Relaxed structures from a DFT study of CH3NH2 adsorbed on Si-terminated Mo3Si(110)

They can include metastable forms and reference structures, such as a clean host or a free molecule. Learned potentials proposed many of the starting structures, and made any amorphous part.

A slab (CH5Mo48NSi24), relaxed in rev-vdW-DF2 with the first 32 atoms held:
79
Lattice="11.9807 0 0 -3.9936 11.2955 0 0 0 25" pbc="T T F"
Si 5.99 0 6
Si 9.984 1.412 6
Si 1.997 2.824 6
Si 5.99 4.236 6
Si -1.997 5.648 6
Si 1.997 7.06 6
Si 5.99 8.472 6
Si -1.997 9.884 6
Mo 0.499 0.706 6.865
Mo 3.494 0.706 6.865
Mo -0.499 3.53 6.865
Mo 8.486 3.53 6.865
Mo 4.493 6.354 6.865
Mo 7.488 6.354 6.865
Mo 0.499 9.178 6.865
Mo 3.494 9.178 6.865
Mo 7.987 0.706 7.729
Mo 5.99 2.118 7.729
Mo 3.994 3.53 7.729
Mo 1.997 4.942 7.729
Mo 0 6.354 7.729
Mo -1.997 7.766 7.729
Mo 7.987 9.178 7.729
Mo 5.99 10.589 7.729
Mo 1.498 2.118 8.594
Mo 10.483 2.118 8.594
Mo 6.489 4.942 8.594
Mo 9.485 4.942 8.594
Mo 2.496 7.766 8.594
Mo 5.491 7.766 8.594
Mo -1.498 10.589 8.594
Mo 1.498 10.589 8.594
Si 0.008 0.012 9.433
Si 3.979 1.401 9.436
Si 7.991 2.837 9.438
Si -0.005 4.219 9.436
Si 3.994 5.648 9.443
Si 7.976 7.047 9.434
Si 0.011 8.48 9.438
Si 3.985 9.869 9.434
Mo 9.423 0.62 10.315
Mo 6.549 0.791 10.315
Mo 5.412 3.461 10.318
Mo 2.562 3.623 10.337
Mo 1.459 6.257 10.318
Mo -1.437 6.439 10.315
Mo -2.557 9.091 10.315
Mo 6.548 9.261 10.318
Mo 1.991 0.7 11.155
Mo -0.004 2.111 11.155
Mo 9.979 3.524 11.157
Mo 7.989 4.944 11.153
Mo 5.984 6.351 11.164
Mo 3.993 7.758 11.165
Mo 1.998 9.181 11.153
Mo -0.004 10.583 11.157
Mo 4.431 2.032 12.08
Mo 7.536 2.169 12.106
Mo 0.439 4.855 12.08
Mo 8.439 7.7 12.102
Mo -0.467 7.828 12.107
Mo 4.447 10.523 12.101
Mo 7.537 10.66 12.099
Mo 3.59 5.076 12.258
Si 6.031 0.058 12.684
Si 9.94 1.345 12.687
Si 2.04 2.885 12.685
Si 5.976 4.147 12.669
Si -1.956 5.706 12.684
Si 1.918 7.017 12.668
Si 6.036 8.536 12.686
Si -2.045 9.82 12.687
N 3.592 5.079 14.565
H 3.939 4.156 14.846
H 2.605 5.111 14.837
H 5.403 6.088 14.978
H 3.955 7.118 14.973
C 4.347 6.138 15.275
H 4.263 6.029 16.367

A slab (CH5Mo48NSi24), relaxed in rev-vdW-DF2 with the first 32 atoms held:
79
Lattice="11.9807 0 0 -3.9936 11.2955 0 0 0 25" pbc="T T F"
Si 5.99 0 6
Si 9.984 1.412 6
Si 1.997 2.824 6
Si 5.99 4.236 6
Si -1.997 5.648 6
Si 1.997 7.06 6
Si 5.99 8.472 6
Si -1.997 9.884 6
Mo 0.499 0.706 6.865
Mo 3.494 0.706 6.865
Mo -0.499 3.53 6.865
Mo 8.486 3.53 6.865
Mo 4.493 6.354 6.865
Mo 7.488 6.354 6.865
Mo 0.499 9.178 6.865
Mo 3.494 9.178 6.865
Mo 7.987 0.706 7.729
Mo 5.99 2.118 7.729
Mo 3.994 3.53 7.729
Mo 1.997 4.942 7.729
Mo 0 6.354 7.729
Mo -1.997 7.766 7.729
Mo 7.987 9.178 7.729
Mo 5.99 10.589 7.729
Mo 1.498 2.118 8.594
Mo 10.483 2.118 8.594
Mo 6.489 4.942 8.594
Mo 9.485 4.942 8.594
Mo 2.496 7.766 8.594
Mo 5.491 7.766 8.594
Mo -1.498 10.589 8.594
Mo 1.498 10.589 8.594
Si 0.008 0.012 9.434
Si 3.979 1.4 9.436
Si 7.992 2.837 9.438
Si -0.006 4.218 9.436
Si 3.994 5.649 9.447
Si 7.976 7.048 9.434
Si 0.011 8.48 9.438
Si 3.986 9.869 9.434
Mo 9.424 0.619 10.315
Mo 6.55 0.791 10.314
Mo 5.412 3.461 10.313
Mo 2.56 3.62 10.334
Mo 1.458 6.255 10.315
Mo -1.438 6.439 10.314
Mo -2.557 9.092 10.316
Mo 6.547 9.259 10.321
Mo 1.991 0.702 11.157
Mo -0.002 2.111 11.157
Mo 9.98 3.524 11.157
Mo 7.992 4.945 11.151
Mo 5.985 6.352 11.17
Mo 3.993 7.758 11.169
Mo 1.998 9.183 11.151
Mo -0.005 10.584 11.157
Mo 4.432 2.032 12.074
Mo 7.536 2.17 12.104
Mo 0.44 4.858 12.082
Mo 8.439 7.7 12.101
Mo -0.469 7.831 12.105
Mo 4.446 10.525 12.101
Mo 7.537 10.66 12.099
Mo 3.592 5.06 12.26
Si 6.031 0.06 12.684
Si 9.939 1.346 12.687
Si 2.044 2.894 12.687
Si 5.978 4.147 12.657
Si -1.955 5.707 12.684
Si 1.914 7.022 12.656
Si 6.035 8.537 12.693
Si -2.046 9.821 12.689
N 3.64 5.235 14.576
H 4.194 6.089 14.714
H 2.675 5.484 14.816
H 3.549 3.258 15.306
H 5.17 3.983 15.336
C 4.105 4.183 15.509
H 3.953 4.485 16.557

A slab (CH5Mo48NSi24), relaxed in rev-vdW-DF2 with the first 32 atoms held:
79
Lattice="11.9807 0 0 -3.9936 11.2955 0 0 0 25" pbc="T T F"
Si 5.99 0 6
Si 9.984 1.412 6
Si 1.997 2.824 6
Si 5.99 4.236 6
Si -1.997 5.648 6
Si 1.997 7.06 6
Si 5.99 8.472 6
Si -1.997 9.884 6
Mo 0.499 0.706 6.865
Mo 3.494 0.706 6.865
Mo -0.499 3.53 6.865
Mo 8.486 3.53 6.865
Mo 4.493 6.354 6.865
Mo 7.488 6.354 6.865
Mo 0.499 9.178 6.865
Mo 3.494 9.178 6.865
Mo 7.987 0.706 7.729
Mo 5.99 2.118 7.729
Mo 3.994 3.53 7.729
Mo 1.997 4.942 7.729
Mo 0 6.354 7.729
Mo -1.997 7.766 7.729
Mo 7.987 9.178 7.729
Mo 5.99 10.589 7.729
Mo 1.498 2.118 8.594
Mo 10.483 2.118 8.594
Mo 6.489 4.942 8.594
Mo 9.485 4.942 8.594
Mo 2.496 7.766 8.594
Mo 5.491 7.766 8.594
Mo -1.498 10.589 8.594
Mo 1.498 10.589 8.594
Si 0.006 0.017 9.435
Si 3.985 1.4 9.438
Si 7.996 2.836 9.439
Si -0.009 4.22 9.438
Si 4.003 5.66 9.438
Si 7.977 7.045 9.443
Si 0.014 8.483 9.434
Si 3.981 9.87 9.439
Mo 9.42 0.622 10.318
Mo 6.545 0.79 10.323
Mo 5.432 3.446 10.322
Mo 2.557 3.61 10.323
Mo 1.44 6.264 10.318
Mo -1.44 6.434 10.311
Mo -2.555 9.095 10.313
Mo 6.546 9.259 10.311
Mo 1.995 0.698 11.156
Mo 0 2.116 11.164
Mo 9.984 3.531 11.164
Mo 7.989 4.944 11.166
Mo 5.992 6.356 11.165
Mo 3.994 7.766 11.164
Mo 1.995 9.176 11.164
Mo -0.007 10.585 11.155
Mo 4.448 2.054 12.112
Mo 7.537 2.186 12.107
Mo 0.451 4.875 12.105
Mo 3.542 5.011 12.107
Mo 8.469 7.743 12.107
Mo -0.463 7.835 12.085
Mo 4.446 10.521 12.105
Mo 7.54 10.645 12.086
Si 6.033 0.066 12.695
Si 9.943 1.343 12.688
Si 2.045 2.886 12.694
Si 5.946 4.173 12.693
Si -1.953 5.718 12.687
Si 1.944 6.998 12.688
Si 6.041 8.535 12.687
Si -2.018 9.854 12.76
H -0.782 11.149 14.455
N -1.54 10.469 14.625
H 0.963 0.643 14.832
H -1.126 9.675 15.129
C -2.644 11.083 15.404
H -3.447 10.343 15.518
H 1.696 0.124 16.39
